Relaxed crystal structures

Co4GeSi3 (R3), relaxed in PBE:
{"group": "R3", "cell": {"a": 6.323, "c": 7.804}, "sites": [["Co", "3a", 0, 0, 0.146], ["Co", "9b", 0.0731, 0.6467, 0.2822], ["Si", "9b", 0.2686, 0.0442, 0.3849], ["Ge", "3a", 0, 0, 0.8423]]}

Ti2Co3AlSn (R3m), relaxed in PBE:
{"group": "R3m", "cell": {"a": 4.131, "c": 20.452}, "sites": [["Sn", "3a", 0, 0, 0], ["Co", "3a", 0, 0, 0.1271], ["Ti", "3a", 0, 0, 0.2471], ["Al", "3a", 0, 0, 0.4927], ["Co", "3a", 0, 0, 0.6138], ["Ti", "3a", 0, 0, 0.7472], ["Co", "3a", 0, 0, 0.8676]]}

Ti3Co5Ga2Al (P3m1), relaxed in PBE:
{"group": "P3m1", "cell": {"a": 4.086, "c": 9.951}, "sites": [["Ga", "1a", 0, 0, 0.003], ["Ti", "1c", "2/3", "1/3", 0.1508], ["Co", "1a", 0, 0, 0.2523], ["Al", "1b", "1/3", "2/3", 0.3199], ["Co", "1c", "2/3", "1/3", 0.411], ["Ti", "1a", 0, 0, 0.4964], ["Co", "1b", "1/3", "2/3", 0.5793], ["Ga", "1c", "2/3", "1/3", 0.6612], ["Co", "1a", 0, 0, 0.7469], ["Ti", "1b", "1/3", "2/3", 0.8444], ["Co", "1c", "2/3", "1/3", 0.9048]]}
